Relaxed structures: Ta8Co3NiAl12

Hydrostatic pressure was applied to Ta8Co3NiAl12. The atoms and the lattice relaxed at each pressure.

Ta8Co3NiAl12 (R-3m), at 2.5 GPa, relaxed in r2SCAN (VASP):
{"group": "R-3m", "cell": {"a": 10.088, "c": 11.732}, "sites": [["Al", "18g", 0, 0.2502, 0.5], ["Al", "18h", 0.0836, 0.1673, 0.1673], ["Co", "9e", 0, 0.5, 0], ["Ni", "3a", 0, 0, 0], ["Ta", "6c", 0, 0, 0.3768], ["Ta", "18h", 0.0005, 0.5003, 0.3771]]}

Ta8Co3NiAl12 (R-3m), at 2.5 GPa, relaxed in PBEsol (VASP):
{"group": "R-3m", "cell": {"a": 10.072, "c": 11.67}, "sites": [["Al", "18g", 0, 0.2501, 0.5], ["Al", "18h", 0.0836, 0.1673, 0.1672], ["Co", "9e", 0, 0.5, 0], ["Ni", "3a", 0, 0, 0], ["Ta", "6c", 0, 0, 0.3769], ["Ta", "18h", 0.001, 0.5005, 0.3774]]}

Ta8Co3NiAl12 (R-3m), at 5 GPa, relaxed in r2SCAN (VASP):
{"group": "R-3m", "cell": {"a": 10.044, "c": 11.689}, "sites": [["Al", "18f", 0, 0.2501, 0], ["Al", "18h", 0.0836, 0.1673, 0.6673], ["Co", "9d", 0, 0.5, 0.5], ["Ni", "3b", 0, 0, 0.5], ["Ta", "6c", 0, 0, 0.1233], ["Ta", "18h", 0.0005, 0.5003, 0.877]]}

Ta8Co3NiAl12 (R-3m), at 5 GPa, relaxed in PBEsol (VASP):
{"group": "R-3m", "cell": {"a": 10.028, "c": 11.628}, "sites": [["Al", "18g", 0, 0.2501, 0.5], ["Al", "18h", 0.0836, 0.1672, 0.1672], ["Co", "9e", 0, 0.5, 0], ["Ni", "3a", 0, 0, 0], ["Ta", "6c", 0, 0, 0.3768], ["Ta", "18h", 0.001, 0.5005, 0.3773]]}

Ta8Co3NiAl12 (R-3m), at 7.5 GPa, relaxed in r2SCAN (VASP):
{"group": "R-3m", "cell": {"a": 10.002, "c": 11.648}, "sites": [["Al", "18g", 0, 0.2501, 0.5], ["Al", "18h", 0.0836, 0.1673, 0.1673], ["Co", "9e", 0, 0.5, 0], ["Ni", "3a", 0, 0, 0], ["Ta", "6c", 0, 0, 0.3766], ["Ta", "18h", 0.0005, 0.5003, 0.377]]}

Ta8Co3NiAl12 (R-3m), at 7.5 GPa, relaxed in PBEsol (VASP):
{"group": "R-3m", "cell": {"a": 9.985, "c": 11.586}, "sites": [["Al", "18f", 0, 0.2501, 0], ["Al", "18h", 0.0836, 0.1672, 0.6671], ["Co", "9d", 0, 0.5, 0.5], ["Ni", "3b", 0, 0, 0.5], ["Ta", "6c", 0, 0, 0.1232], ["Ta", "18h", 0.0009, 0.5005, 0.8773]]}

Ta8Co3NiAl12 (R-3m), at 10 GPa, relaxed in r2SCAN (VASP):
{"group": "R-3m", "cell": {"a": 9.963, "c": 11.608}, "sites": [["Al", "18f", 0, 0.2501, 0], ["Al", "18h", 0.0836, 0.1672, 0.6673], ["Co", "9d", 0, 0.5, 0.5], ["Ni", "3b", 0, 0, 0.5], ["Ta", "6c", 0, 0, 0.1234], ["Ta", "18h", 0.0005, 0.5003, 0.8769]]}

Ta8Co3NiAl12 (R-3m), at 10 GPa, relaxed in PBEsol (VASP):
{"group": "R-3m", "cell": {"a": 9.946, "c": 11.547}, "sites": [["Al", "18f", 0, 0.2501, 0], ["Al", "18h", 0.0836, 0.1672, 0.6671], ["Co", "9d", 0, 0.5, 0.5], ["Ni", "3b", 0, 0, 0.5], ["Ta", "6c", 0, 0, 0.1233], ["Ta", "18h", 0.0009, 0.5004, 0.8772]]}
